Relaxed point defects in CdSnLi2Se4 (I-42m)

Each is one defect in a periodic cell, named by the atoms that it adds and removes. Nearby atoms may have rearranged, and its site needn't be the most stable one. Unless it was free, the lattice is the bulk crystal's, which may come from another functional.

One Se vacancy (Cd6Li12Se23Sn6, charge +2), loosely relaxed in r2SCAN+rVV10:
47
Lattice="2.9481 -8.8442 -5.8995 2.9481 8.8442 -5.8995 8.8442 -2.9481 5.8995" pbc="T T T"
Li 5.849 -2.944 -8.948
Li 8.925 -0.187 -8.564
Li 5.771 3.06 -8.606
Se 4.482 1.352 -7.46
Se 4.413 -4.454 -7.443
Se 7.242 -1.522 -7.404
Sn 6.352 -5.452 -6.29
Cd 8.977 -2.838 -5.867
Sn 5.905 -0.003 -5.856
Sn 5.879 5.886 -5.872
Cd 2.935 -2.809 -5.848
Cd 8.882 2.974 -5.811
Se 4.447 4.447 -4.357
Se 13.112 -4.506 -4.35
Se 7.369 -4.437 -4.3
Se 4.474 -1.382 -4.283
Se 10.428 -1.368 -4.29
Se 7.367 1.388 -4.34
Li 2.903 0.056 -3.001
Li 5.954 2.936 -3.047
Li 8.765 5.925 -2.995
Li 8.866 -5.968 -2.937
Li 11.757 -2.964 -2.924
Li 5.85 -2.925 -2.929
Li 8.863 0.007 -2.908
Se 10.236 -10.225 -1.611
Se 10.227 -4.391 -1.569
Se 1.577 -1.525 -1.584
Se 7.425 -1.546 -1.58
Se 4.426 1.493 -1.572
Se 10.277 1.571 -1.576
Se 7.412 -7.399 -1.513
Se 4.409 -4.364 -1.492
Se 7.38 4.36 -1.541
Cd 11.368 5.484 -0.41
Cd 11.786 -0.006 -0.069
Sn 8.869 -8.823 0.018
Sn 8.83 -2.956 -0.007
Cd 5.968 -0.079 0.036
Sn 8.766 2.871 -0.008
Se 10.377 -7.456 1.52
Se 4.29 -1.455 1.535
Se 10.286 -1.523 1.488
Se 7.447 -4.336 1.612
Se 7.419 1.462 1.589
Li 8.913 -5.926 2.887
Li 8.897 -0.072 2.887

One Se vacancy (Cd6Li12Se23Sn6, charge -2), loosely relaxed in r2SCAN+rVV10:
47
Lattice="2.9481 -8.8442 -5.8995 2.9481 8.8442 -5.8995 8.8442 -2.9481 5.8995" pbc="T T T"
Li 5.936 -3.063 -8.813
Se 7.3 -1.335 -7.541
Se 4.496 1.387 -7.506
Se 4.558 -4.504 -7.343
Cd 8.84 -2.939 -6.004
Cd 3.007 2.996 -5.951
Cd 3.004 -3.018 -5.874
Sn 5.89 -0.009 -5.893
Cd 8.831 2.941 -5.766
Sn 5.622 -6.174 -5.537
Se 7.371 -4.435 -4.489
Se 10.359 -1.406 -4.434
Se 4.5 4.472 -4.403
Se 13.104 -4.606 -4.262
Se 4.489 -1.411 -4.313
Se 7.278 1.393 -4.291
Li 5.867 -8.713 -2.985
Li 3.021 -5.993 -3.008
Li 8.793 -5.774 -2.996
Li 6.021 -3.016 -3.009
Li 11.699 -2.924 -2.974
Li 8.856 -0.062 -2.957
Li 3.001 0.131 -2.926
Li 5.819 2.967 -2.91
Se 4.641 -4.682 -1.765
Se 7.263 -7.213 -1.643
Se 1.522 -1.353 -1.555
Se 10.257 1.559 -1.584
Se 7.504 4.379 -1.615
Se 10.436 -10.227 -1.51
Se 10.282 -4.386 -1.491
Se 7.394 -1.51 -1.499
Se 4.334 1.616 -1.454
Cd 11.376 5.476 -0.256
Sn 3.132 -2.995 -0.172
Sn 8.83 -8.705 -0.114
Sn 8.845 -2.934 0.018
Cd 5.758 0.005 0.015
Sn 8.742 2.86 -0.002
Se 10.315 -1.474 1.487
Se 10.338 -7.426 1.646
Se 7.437 -4.345 1.596
Se 7.373 1.477 1.591
Se 4.36 -1.451 1.69
Li 8.947 -5.827 2.971
Li 5.99 -2.806 2.969
Li 8.977 0.06 2.973

One Se vacancy (Cd6Li12Se23Sn6, charge +1, atomic moments summing to 0.6 μB), loosely relaxed in r2SCAN+rVV10:
47
Lattice="2.9481 -8.8442 -5.8995 2.9481 8.8442 -5.8995 8.8442 -2.9481 5.8995" pbc="T T T"
Li 5.752 -2.959 -8.902
Li 5.8 3.055 -8.629
Li 8.936 -0.209 -8.533
Se 4.343 -4.505 -7.464
Se 4.501 1.369 -7.434
Se 7.26 -1.552 -7.349
Sn 6.699 -5.092 -6.665
Cd 3.02 -2.865 -5.902
Sn 5.861 5.885 -5.862
Sn 5.915 -0.01 -5.839
Cd 8.941 -2.881 -5.649
Se 13.128 -4.468 -4.388
Se 7.403 1.395 -4.356
Se 7.321 -4.503 -4.254
Se 4.481 -1.398 -4.29
Se 4.441 4.451 -4.334
Se 10.479 -1.33 -4.242
Li 8.88 -5.927 -2.965
Li 5.896 -2.94 -2.959
Li 2.907 0.023 -3.003
Li 5.916 2.827 -3.005
Li 8.705 5.89 -2.991
Li 11.779 -2.973 -2.891
Li 8.845 -0.006 -2.883
Se 10.185 -10.227 -1.648
Se 1.558 -1.569 -1.61
Se 4.357 1.415 -1.593
Se 10.265 1.558 -1.551
Se 7.435 -7.391 -1.52
Se 10.239 -4.391 -1.535
Se 4.402 -4.343 -1.491
Se 7.406 -1.543 -1.546
Se 7.329 4.36 -1.492
Cd 11.37 5.504 -0.472
Sn 8.887 -8.804 0.019
Sn 8.828 -2.952 0
Cd 5.896 -0.001 -0.012
Cd 11.785 -0.008 -0.033
Sn 8.758 2.882 0
Cd 5.944 -5.856 0.056
Se 10.386 -7.437 1.526
Se 4.283 -1.458 1.535
Se 10.28 -1.533 1.508
Se 7.435 -4.336 1.62
Se 7.41 1.458 1.577
Li 8.88 -5.957 2.878
Li 8.882 -0.06 2.883

One Se vacancy (Cd6Li12Se23Sn6, charge -1, atomic moments summing to 0.6 μB), loosely relaxed in r2SCAN+rVV10:
47
Lattice="2.9481 -8.8442 -5.8995 2.9481 8.8442 -5.8995 8.8442 -2.9481 5.8995" pbc="T T T"
Li 5.915 -3.03 -8.786
Se 7.322 -1.356 -7.516
Se 4.523 1.415 -7.506
Se 4.565 -4.521 -7.348
Cd 3.017 -2.995 -5.921
Cd 8.783 -2.997 -5.948
Sn 5.909 0.001 -5.894
Cd 8.857 2.955 -5.876
Sn 5.604 -6.188 -5.538
Se 7.315 -4.476 -4.403
Se 10.334 -1.446 -4.395
Se 4.464 4.443 -4.361
Se 13.153 -4.57 -4.303
Se 4.493 -1.402 -4.337
Se 7.312 1.436 -4.336
Li 5.903 -8.753 -2.952
Li 8.846 -5.79 -2.992
Li 6 -2.946 -2.998
Li 11.751 -2.925 -2.966
Li 8.856 -0.016 -2.967
Li 3.036 -5.91 -2.945
Li 3.036 0.11 -2.934
Li 5.852 2.941 -2.897
Se 10.364 -10.229 -1.577
Se 7.387 -7.301 -1.61
Se 4.493 -4.419 -1.615
Se 1.565 -1.445 -1.59
Se 10.272 1.557 -1.578
Se 7.475 4.383 -1.588
Se 10.298 -4.361 -1.508
Se 7.431 -1.497 -1.52
Se 4.313 1.627 -1.461
Cd 11.414 5.506 -0.322
Cd 5.802 0.031 -0.058
Cd 11.816 0.003 -0.053
Sn 8.834 -8.798 -0.033
Sn 2.984 -2.981 -0.039
Sn 8.86 -2.928 0.014
Sn 8.763 2.874 0
Se 10.308 -1.495 1.528
Se 10.352 -7.446 1.593
Se 7.44 -4.357 1.567
Se 4.343 -1.467 1.589
Se 7.383 1.477 1.572
Li 8.921 -5.879 2.924
Li 5.934 -2.865 2.924
Li 8.965 0.08 2.969

One Li vacancy (Cd6Li11Se24Sn6, charge -1), relaxed in r2SCAN+rVV10:
47
Lattice="2.9481 -8.8442 -5.8995 2.9481 8.8442 -5.8995 8.8442 -2.9481 5.8995" pbc="T T T"
Li 5.897 -2.948 -8.852
Se 7.318 -1.421 -7.454
Se 4.611 1.499 -7.526
Se 4.481 -4.468 -7.443
Cd 3.031 2.908 -5.966
Sn 5.872 -5.918 -5.868
Cd 8.844 -2.938 -5.907
Sn 5.858 0.013 -5.925
Cd 2.988 -8.752 -5.828
Cd 2.912 -3.022 -5.824
Se 7.332 -4.471 -4.357
Se 10.374 -1.424 -4.356
Se 7.324 1.409 -4.363
Se 4.474 4.484 -4.359
Se 4.398 -7.171 -4.267
Se 13.218 -4.453 -4.344
Se 4.472 -1.432 -4.346
Li 5.84 -8.797 -2.997
Li 8.835 -0.015 -2.953
Li 5.893 2.937 -2.97
Li 8.852 -5.886 -2.942
Li 5.842 -3.016 -2.923
Li 11.836 -2.892 -2.902
Li 2.933 -0.017 -2.949
Se 7.411 -7.412 -1.554
Se 4.219 -4.44 -1.622
Se 7.402 -1.558 -1.551
Se 10.277 1.518 -1.554
Se 7.426 4.361 -1.556
Se 10.251 -10.261 -1.54
Se 10.303 -4.377 -1.526
Se 1.489 -1.493 -1.513
Se 4.361 1.521 -1.547
Cd 5.815 -5.853 -0.076
Sn 8.859 -8.799 0.02
Sn 2.966 -2.957 -0.026
Sn 8.848 -2.961 0.001
Cd 5.893 -0.004 0.004
Sn 8.872 2.958 -0.004
Se 7.416 -4.401 1.523
Se 10.284 -1.514 1.518
Se 7.437 1.53 1.543
Se 10.338 -7.556 1.625
Se 4.359 -1.519 1.556
Li 8.9 -5.934 2.911
Li 5.908 -2.949 2.943
Li 8.853 -0.007 2.96

One Sn vacancy (Cd6Li12Se24Sn5, charge -4), loosely relaxed in r2SCAN+rVV10:
47
Lattice="2.9481 -8.8442 -5.8995 2.9481 8.8442 -5.8995 8.8442 -2.9481 5.8995" pbc="T T T"
Cd 5.883 -0.012 -11.623
Li 6.011 -2.964 -8.799
Li 8.825 -0.098 -8.779
Li 5.78 2.972 -8.792
Se 7.184 -1.313 -7.54
Se 4.588 1.319 -7.541
Se 4.439 -4.465 -7.44
Cd 8.626 -2.718 -6.092
Cd 3.179 2.727 -6.074
Sn 5.891 -5.872 -5.907
Sn 11.778 0.028 -5.862
Sn 5.91 5.855 -5.891
Cd 3.167 -2.706 -5.76
Cd 8.623 2.714 -5.69
Se 7.352 -4.463 -4.39
Se 10.325 -1.435 -4.402
Se 4.481 4.417 -4.381
Se 4.507 -7.273 -4.297
Se 13.162 -4.523 -4.262
Se 4.595 -1.294 -4.292
Se 7.175 1.241 -4.298
Li 5.8 -2.937 -3.032
Li 2.952 -0.099 -3.028
Li 8.86 0.132 -3.011
Li 6.037 2.914 -3.016
Li 8.839 -5.895 -2.945
Li 11.79 -2.815 -2.896
Li 8.844 5.875 -2.948
Se 7.476 -1.551 -1.629
Se 4.327 1.563 -1.613
Se 10.282 -10.296 -1.489
Se 7.416 -7.406 -1.525
Se 4.416 -4.404 -1.495
Se 10.28 -4.378 -1.548
Se 1.487 -1.5 -1.467
Se 10.328 1.515 -1.477
Se 7.402 4.412 -1.487
Cd 5.9 -0.008 -0.176
Sn 8.849 -2.955 -0.014
Sn 8.855 2.961 -0.018
Se 10.309 -7.342 1.466
Se 7.402 -4.386 1.509
Se 4.426 -1.492 1.487
Se 10.269 -1.506 1.519
Se 7.388 1.492 1.493
Li 8.847 -5.896 2.942
Li 8.837 -0.014 2.947

One Sn vacancy (Cd6Li12Se24Sn5, charge -3, atomic moments summing to 0.6 μB), relaxed in r2SCAN+rVV10:
47
Lattice="2.9481 -8.8442 -5.8995 2.9481 8.8442 -5.8995 8.8442 -2.9481 5.8995" pbc="T T T"
Cd 5.894 -0.002 -11.666
Li 5.939 -2.948 -8.808
Li 8.862 -0.034 -8.802
Li 5.856 2.946 -8.782
Se 7.198 -1.279 -7.567
Se 4.59 1.272 -7.552
Se 4.426 -4.452 -7.429
Cd 8.641 -2.705 -6.048
Cd 3.177 2.702 -6.007
Sn 5.898 -5.863 -5.92
Sn 5.907 5.861 -5.889
Cd 3.143 -2.721 -5.74
Cd 8.649 2.719 -5.705
Se 7.345 -4.438 -4.394
Se 10.34 -1.416 -4.388
Se 4.479 4.432 -4.357
Se 4.52 -7.276 -4.319
Se 13.157 -4.504 -4.305
Se 4.609 -1.253 -4.333
Se 7.17 1.219 -4.342
Li 8.84 -5.884 -2.963
Li 5.805 -2.909 -3.032
Li 2.953 -0.095 -3.019
Li 8.852 0.129 -2.996
Li 6.005 2.886 -3.023
Li 11.792 2.944 -2.95
Li 11.762 -2.882 -2.912
Li 8.84 5.88 -2.941
Se 7.466 -1.547 -1.617
Se 4.324 1.553 -1.609
Se 10.281 -10.285 -1.503
Se 7.434 -7.389 -1.518
Se 4.421 -4.394 -1.494
Se 10.27 -4.396 -1.529
Se 1.497 -1.513 -1.481
Se 10.346 1.492 -1.467
Se 7.374 4.402 -1.511
Cd 5.893 -0.01 -0.148
Sn 8.854 -8.81 0.032
Sn 8.832 -2.962 -0.009
Sn 8.844 2.949 -0.031
Se 10.324 -7.376 1.521
Se 7.392 -4.395 1.525
Se 4.411 -1.502 1.504
Se 10.262 -1.523 1.53
Se 7.387 1.499 1.495
Li 8.837 -0.003 2.941

One interstitial Se atom (Cd6Li12Se25Sn6, charge -2), loosely relaxed in r2SCAN+rVV10:
49
Lattice="2.9481 -8.8442 -5.8995 2.9481 8.8442 -5.8995 8.8442 -2.9481 5.8995" pbc="T T T"
Li 5.833 -2.944 -8.864
Li 5.74 2.876 -8.83
Se 4.402 -4.458 -7.486
Se 7.326 -1.448 -7.493
Se 4.395 1.364 -7.345
Sn 5.837 -5.852 -5.925
Sn 5.916 -0.04 -5.944
Sn 11.758 -0.005 -5.932
Cd 8.71 -2.835 -5.707
Sn 5.881 5.754 -5.744
Cd 3.098 2.392 -5.197
Se 4.428 -1.522 -4.514
Se 4.435 -7.299 -4.362
Se 13.235 -4.44 -4.428
Se 7.319 1.394 -4.401
Se 7.18 -4.461 -4.286
Se 10.362 -1.338 -4.296
Se 4.472 4.382 -4.149
Li 5.89 -8.855 -2.991
Li 8.799 -5.881 -2.994
Li 5.527 -3.131 -2.99
Li 11.776 -2.968 -2.97
Li 8.676 -0.025 -2.858
Li 6.05 2.961 -2.859
Li 8.908 5.802 -2.9
Li 3.404 -0.212 -2.661
Se 9.977 2.324 -2.197
Se 6.938 -1.633 -1.784
Se 10.133 -4.279 -1.664
Se 10.283 -10.2 -1.596
Se 7.386 -7.419 -1.573
Se 4.228 -4.567 -1.448
Se 1.725 -1.54 -1.406
Se 4.497 1.614 -1.413
Se 7.24 4.622 -1.432
Se 9.805 -0.237 -0.692
Cd 11.609 -5.817 -0.171
Sn 8.899 -2.553 -0.107
Sn 8.794 3.066 -0.134
Cd 5.993 -5.84 0.083
Cd 5.944 -0.094 0.058
Se 7.515 -4.184 1.394
Se 10.257 -7.407 1.491
Se 7.441 1.6 1.52
Se 4.392 -1.608 1.64
Se 10.365 -2.053 2.231
Li 9.002 -0.042 2.714
Li 9.098 -5.549 2.773
Cd 8.869 -2.921 5.802

One interstitial Se atom (Cd6Li12Se25Sn6, charge -1, atomic moments summing to 0.7 μB), loosely relaxed in r2SCAN+rVV10:
49
Lattice="2.9481 -8.8442 -5.8995 2.9481 8.8442 -5.8995 8.8442 -2.9481 5.8995" pbc="T T T"
Li 5.829 -2.95 -8.865
Li 5.78 2.884 -8.84
Se 4.403 -4.444 -7.483
Se 7.332 -1.459 -7.516
Se 4.451 1.35 -7.37
Sn 5.841 -5.845 -5.933
Sn 5.934 -0.076 -5.942
Cd 8.73 -2.834 -5.753
Cd 8.903 2.97 -5.802
Sn 5.909 5.816 -5.791
Cd 3.262 2.468 -5.26
Se 4.453 -1.53 -4.479
Se 4.45 -7.293 -4.368
Se 13.229 -4.416 -4.403
Se 7.316 1.349 -4.375
Se 7.228 -4.47 -4.319
Se 10.377 -1.367 -4.31
Se 4.538 4.455 -4.154
Li 5.885 -8.836 -2.988
Li 8.784 -5.882 -2.962
Li 5.603 -3.147 -2.993
Li 11.77 -2.955 -2.938
Li 8.653 -0.153 -2.887
Li 6.044 2.941 -2.874
Li 3.299 -0.237 -2.712
Se 9.928 2.073 -2.011
Se 6.981 -1.638 -1.712
Se 10.275 -10.2 -1.608
Se 7.376 -7.418 -1.561
Se 10.142 -4.292 -1.638
Se 4.249 -4.539 -1.458
Se 4.428 1.609 -1.497
Se 7.27 4.624 -1.499
Se 1.628 -1.568 -1.448
Se 9.908 -0.056 -0.65
Cd 11.63 -5.819 -0.137
Sn 8.863 -2.632 -0.07
Sn 8.813 -8.843 -0.037
Cd 5.902 -0.005 0.016
Sn 8.717 3.148 -0.048
Se 10.266 -7.429 1.497
Se 7.483 -4.275 1.481
Se 7.41 1.61 1.526
Se 4.388 -1.536 1.594
Se 10.371 -1.923 2.098
Li 9.02 -5.714 2.81
Li 8.946 -0.004 2.783
Li 5.942 -2.969 2.941
Cd 8.86 -2.895 5.813

One interstitial Cd atom (Cd7Li12Se24Sn6, charge +1, atomic moments summing to 0.7 μB), loosely relaxed in r2SCAN+rVV10:
49
Lattice="2.9481 -8.8442 -5.8995 2.9481 8.8442 -5.8995 8.8442 -2.9481 5.8995" pbc="T T T"
Li 5.886 -2.901 -8.859
Li 8.814 -0.017 -8.838
Se 4.527 -4.429 -7.455
Se 4.478 1.446 -7.479
Se 7.281 -1.409 -7.442
Sn 5.912 -5.841 -5.89
Cd 8.796 -2.869 -5.853
Sn 5.839 -0.015 -5.907
Sn 11.795 -0.014 -5.898
Cd 8.792 2.892 -5.899
Cd 3.221 2.928 -5.747
Se 4.528 -7.297 -4.359
Se 4.383 -1.4 -4.375
Se 7.227 1.43 -4.366
Se 7.354 -4.479 -4.326
Se 13.289 -4.33 -4.322
Se 10.378 -1.409 -4.317
Se 4.556 4.571 -4.264
Li 5.807 -2.96 -3.095
Li 8.793 0.041 -3.092
Li 8.769 -5.997 -2.936
Li 3.014 -5.904 -2.94
Li 11.767 -2.93 -2.91
Li 2.975 -0.025 -2.852
Li 5.959 2.997 -2.934
Se 10.363 -4.584 -1.726
Se 10.263 -10.251 -1.587
Se 4.401 -4.347 -1.552
Se 1.506 -1.55 -1.555
Se 7.307 -1.516 -1.628
Se 4.345 1.635 -1.625
Se 7.388 4.508 -1.557
Se 7.382 -7.472 -1.537
Se 10.289 1.575 -1.43
Cd 5.657 0.013 -0.112
Cd 11.791 -5.949 -0.014
Sn 8.811 -3.34 -0.027
Sn 2.987 -2.918 -0.011
Cd 8.842 -0.146 -0.025
Cd 0.061 0.09 -0.047
Sn 8.868 3.236 0.011
Se 7.44 1.576 1.449
Se 10.317 -7.489 1.548
Se 4.38 -1.496 1.569
Se 10.339 -1.546 1.584
Se 7.312 -4.606 1.712
Li 8.93 -5.992 2.917
Li 5.935 -2.937 2.899
Li 8.903 0.027 3.07

One interstitial Sn atom (Cd6Li12Se24Sn7, charge +4), loosely relaxed in r2SCAN+rVV10:
49
Lattice="2.9481 -8.8442 -5.8995 2.9481 8.8442 -5.8995 8.8442 -2.9481 5.8995" pbc="T T T"
Li 5.884 -2.936 -8.898
Li 8.779 -0.028 -8.789
Se 4.584 1.431 -7.609
Se 4.522 -4.393 -7.47
Se 7.242 -1.445 -7.478
Cd 8.756 2.812 -5.964
Sn 5.908 -5.801 -5.911
Cd 2.965 -3.047 -5.858
Cd 8.816 -2.839 -5.945
Sn 11.821 -0.056 -5.885
Sn 5.845 -0.03 -5.948
Cd 3.51 2.935 -5.886
Cd 3.024 -8.702 -5.816
Se 7.426 -4.462 -4.384
Se 4.275 -1.28 -4.394
Se 7.214 1.411 -4.374
Se 4.607 -7.265 -4.329
Se 10.396 -1.478 -4.344
Se 13.256 -4.31 -4.22
Se 4.572 4.521 -4.231
Li 5.727 -2.967 -3.342
Li 8.835 0.009 -3.28
Li 3.162 -5.827 -2.92
Li 11.722 -2.886 -2.85
Li 5.981 2.946 -2.924
Li 8.636 -5.949 -2.831
Li 2.902 -0.117 -2.668
Se 10.299 -4.549 -1.653
Se 4.295 1.641 -1.674
Se 7.418 4.518 -1.66
Se 10.282 -10.324 -1.55
Se 7.394 -7.537 -1.521
Se 4.527 -4.232 -1.526
Se 1.383 -1.619 -1.443
Se 7.375 -1.596 -1.356
Se 10.262 1.568 -1.356
Sn 8.805 -3.432 -0.027
Sn 2.979 -2.952 0.015
Sn 8.818 -0.013 -0.034
Sn 8.881 3.441 0.004
Cd 5.32 0.112 0.056
Se 10.247 -1.59 1.314
Se 7.451 1.584 1.364
Se 10.356 -7.554 1.559
Se 7.365 -4.587 1.627
Se 4.322 -1.556 1.672
Li 9.043 -5.972 2.797
Li 6.007 -2.909 2.866
Li 8.866 0.015 3.247

One interstitial Sn atom (Cd6Li12Se24Sn7, charge +1, atomic moments summing to 0.7 μB), loosely relaxed in r2SCAN+rVV10:
49
Lattice="2.9481 -8.8442 -5.8995 2.9481 8.8442 -5.8995 8.8442 -2.9481 5.8995" pbc="T T T"
Li 6.012 -2.809 -8.617
Se 4.69 1.247 -7.629
Se 4.482 -4.46 -7.292
Se 7.439 -1.352 -7.311
Sn 5.968 -5.933 -5.819
Cd 2.919 -2.908 -5.769
Sn 5.958 0.014 -5.809
Sn 11.788 -0.018 -5.784
Cd 8.843 2.962 -5.821
Cd 3.024 8.791 -5.837
Cd 8.818 -2.875 -5.68
Se 4.36 4.534 -4.577
Se 13.126 -4.496 -4.414
Se 4.504 -7.33 -4.308
Se 4.491 -1.378 -4.289
Se 7.377 -4.548 -4.239
Se 10.402 -1.41 -4.173
Se 7.278 1.502 -4.247
Li 5.702 3.055 -3.069
Li 3.031 -5.847 -2.972
Li 5.894 -2.983 -2.974
Li 5.943 -8.801 -2.895
Li 8.879 -6.012 -2.85
Li 11.79 -3.041 -2.895
Li 8.818 0.03 -2.89
Li 2.953 0.064 -2.938
Li 11.755 2.916 -2.882
Se 6.973 4.822 -1.9
Se 7.424 -1.583 -1.593
Se 1.525 -1.488 -1.618
Se 4.389 1.577 -1.573
Se 4.415 -4.377 -1.539
Se 10.27 -4.429 -1.517
Se 10.184 -10.391 -1.402
Se 7.426 -7.437 -1.429
Se 10.196 1.543 -1.45
Cd 11.981 -0.255 -0.382
Sn 8.368 3.29 -0.348
Sn 3 -2.869 -0.087
Cd 5.92 -0.019 -0.1
Sn 8.796 -3.012 -0.018
Se 10.303 -1.537 1.425
Sn 10.269 1.502 1.411
Se 4.345 -1.398 1.466
Se 7.393 1.457 1.542
Se 10.267 -7.423 1.642
Se 7.406 -4.344 1.628
Li 5.845 -2.806 2.841
Li 8.753 -0.174 3.198

Se in place of one Li atom (Cd6Li11Se25Sn6, charge +1), loosely relaxed in r2SCAN+rVV10:
48
Lattice="2.9481 -8.8442 -5.8995 2.9481 8.8442 -5.8995 8.8442 -2.9481 5.8995" pbc="T T T"
Se 5.46 2.382 -9.478
Li 5.883 -2.86 -8.824
Li 8.773 0.066 -8.775
Se 4.495 -4.453 -7.477
Se 7.298 -1.378 -7.387
Se 4.328 1.326 -7.213
Sn 11.652 -0.039 -6.056
Sn 6.017 -5.795 -5.973
Cd 3.157 -2.756 -5.974
Cd 8.847 -2.939 -5.879
Sn 5.989 0.032 -5.743
Cd 2.95 3.112 -5.739
Se 4.528 -7.504 -4.701
Se 13.224 -4.456 -4.389
Se 7.311 -4.438 -4.298
Se 10.383 -1.398 -4.349
Se 4.545 -1.406 -4.226
Se 7.401 1.462 -4.234
Se 4.502 4.579 -4.23
Li 11.817 -2.943 -3
Li 8.864 -5.889 -2.95
Li 8.844 -0.057 -2.878
Li 2.964 0.022 -2.904
Li 11.858 2.83 -2.868
Li 5.912 2.981 -2.935
Li 5.836 -3.04 -2.788
Se 10.191 -10.24 -1.683
Se 7.337 -7.311 -1.57
Se 1.581 -1.591 -1.608
Se 10.285 -4.363 -1.543
Se 7.421 -1.581 -1.494
Se 4.432 1.527 -1.541
Se 10.255 1.497 -1.521
Se 7.419 4.4 -1.538
Se 4.269 -4.42 -1.434
Cd 11.626 5.745 -0.288
Sn 8.902 -2.939 0.05
Cd 5.939 -0.01 0.046
Sn 8.823 2.951 -0.003
Cd 5.897 -5.778 0.089
Sn 2.979 -2.889 0.076
Se 10.284 -7.419 1.317
Se 7.557 -4.409 1.629
Se 10.314 -1.513 1.598
Se 4.345 -1.417 1.624
Se 7.441 1.542 1.577
Li 5.867 -2.987 2.857
Li 8.865 0.01 2.932

Se in place of one Li atom (Cd6Li11Se25Sn6, charge -1), loosely relaxed in r2SCAN+rVV10:
48
Lattice="2.9481 -8.8442 -5.8995 2.9481 8.8442 -5.8995 8.8442 -2.9481 5.8995" pbc="T T T"
Li 5.883 -2.859 -8.905
Se 4.443 2.397 -8.558
Se 4.564 -4.485 -7.585
Se 7.353 -1.387 -7.534
Se 4.097 0.805 -6.756
Cd 8.886 -3.043 -6.154
Cd 3.059 -2.931 -6.057
Sn 5.926 -5.95 -5.977
Cd 2.945 -8.679 -5.846
Sn 6.122 -0.226 -5.654
Cd 2.998 3.004 -5.663
Se 10.22 -1.401 -4.598
Se 7.409 -4.485 -4.506
Se 4.302 -6.979 -4.361
Se 13.189 -4.413 -4.395
Se 4.568 4.564 -4.268
Se 4.592 -1.687 -4.22
Se 7.474 1.374 -4.244
Li 11.831 -2.647 -3.189
Li 5.733 -8.651 -3.108
Li 8.874 -5.869 -3.038
Li 2.996 -0.123 -3.004
Li 5.925 2.885 -3.003
Li 8.977 -0.08 -2.864
Li 5.983 -3.221 -2.843
Se 7.343 -7.324 -1.695
Se 7.523 4.298 -1.704
Se 10.217 -10.224 -1.608
Se 10.285 -4.331 -1.645
Se 7.447 -1.6 -1.554
Se 4.403 1.465 -1.642
Se 4.257 -4.469 -1.529
Se 1.503 -1.466 -1.486
Se 10.398 1.465 -1.487
Sn 8.748 -8.759 -0.14
Cd 5.93 -0.013 -0.056
Sn 8.909 2.948 -0.065
Cd 5.881 -5.864 -0.02
Sn 8.89 -2.998 0.002
Sn 3.007 -2.907 -0.02
Se 10.221 -7.32 1.321
Se 7.455 1.54 1.473
Se 7.443 -4.4 1.553
Se 10.213 -1.581 1.642
Se 4.346 -1.414 1.552
Li 5.911 -2.89 2.849
Li 8.812 0.028 2.938
Li 8.925 -5.923 2.96

Se in place of one Li atom (Cd6Li11Se25Sn6, charge -3), loosely relaxed in r2SCAN+rVV10:
48
Lattice="2.9481 -8.8442 -5.8995 2.9481 8.8442 -5.8995 8.8442 -2.9481 5.8995" pbc="T T T"
Li 5.991 -2.72 -8.802
Se 5.243 1.293 -8.386
Se 7.833 -1.572 -7.707
Se 4.516 -4.326 -7.495
Se 3.586 1.21 -6.681
Sn 5.993 -5.815 -6.036
Sn 5.962 -0.299 -6.036
Cd 8.96 -2.926 -5.902
Cd 8.742 2.923 -5.826
Cd 2.969 -8.664 -5.745
Cd 2.994 -2.893 -5.715
Cd 2.867 3.428 -5.706
Se 4.632 -7.118 -4.4
Se 7.403 -4.467 -4.41
Se 13.172 -4.405 -4.357
Se 10.398 -1.379 -4.334
Se 7.337 1.391 -4.303
Se 4.558 4.722 -4.288
Se 4.36 -1.661 -3.927
Li 6.068 -8.767 -3.117
Li 5.986 3.025 -3.106
Li 8.868 -5.953 -3.017
Li 2.872 -0.003 -3.016
Li 8.85 0.016 -2.976
Li 11.812 -2.85 -2.923
Li 5.775 -3.267 -2.848
Se 4.385 1.619 -1.772
Se 7.447 -1.659 -1.708
Se 10.287 1.604 -1.651
Se 10.262 -4.477 -1.553
Se 7.477 4.441 -1.637
Se 10.271 -10.188 -1.519
Se 7.427 -7.346 -1.533
Se 4.133 -4.592 -1.497
Se 1.444 -1.401 -1.468
Cd 5.979 0.064 -0.325
Sn 8.889 -2.936 -0.051
Sn 3.032 -2.847 -0.09
Sn 8.897 3.039 -0.1
Sn 8.846 -8.745 0.043
Se 4.561 -1.404 1.342
Se 7.421 1.538 1.371
Se 7.447 -4.339 1.504
Se 10.339 -7.486 1.592
Se 10.148 -1.439 1.582
Li 8.953 -5.843 2.867
Li 5.947 -2.848 2.89
Li 8.786 0.14 2.975

Se in place of one Li atom (Cd6Li11Se25Sn6, charge +2, atomic moments summing to 0.6 μB), loosely relaxed in r2SCAN+rVV10:
48
Lattice="2.9481 -8.8442 -5.8995 2.9481 8.8442 -5.8995 8.8442 -2.9481 5.8995" pbc="T T T"
Se 5.635 2.66 -9.225
Li 5.903 -2.914 -8.828
Li 8.831 -0.008 -8.733
Se 4.474 -4.474 -7.49
Se 7.313 -1.421 -7.388
Se 4.372 1.349 -7.257
Sn 6.008 -5.777 -5.978
Cd 3.123 -2.751 -6.046
Sn 11.709 -0.061 -6.017
Cd 8.885 -2.946 -5.857
Sn 6.008 -0.013 -5.758
Cd 8.877 2.943 -5.809
Sn 5.859 5.936 -5.831
Se 4.528 -7.432 -4.544
Se 7.331 -4.458 -4.303
Se 13.222 -4.493 -4.347
Se 4.483 -1.386 -4.282
Se 10.405 -1.386 -4.319
Se 4.485 4.499 -4.276
Se 7.373 1.448 -4.244
Li 8.884 -5.907 -2.973
Li 5.854 -2.982 -2.951
Li 11.812 -2.961 -3.003
Li 8.826 -0.059 -2.88
Li 2.937 0.035 -2.926
Li 11.789 2.92 -2.861
Li 5.904 2.965 -2.907
Se 10.249 -10.262 -1.623
Se 7.405 -7.356 -1.569
Se 10.259 -4.342 -1.591
Se 1.558 -1.552 -1.586
Se 10.231 1.515 -1.553
Se 4.371 -4.376 -1.465
Se 7.37 -1.581 -1.536
Se 4.389 1.515 -1.537
Se 7.421 4.397 -1.537
Cd 11.655 5.757 -0.164
Sn 8.852 -2.942 -0.001
Cd 5.927 -0.002 0.028
Sn 8.816 2.949 0.002
Cd 11.708 0.144 0.122
Se 10.268 -7.32 1.364
Se 7.492 -4.393 1.579
Se 4.346 -1.472 1.58
Se 10.282 -1.543 1.552
Se 7.441 1.517 1.566
Li 5.877 -2.973 2.898
Li 8.863 -0.018 2.908
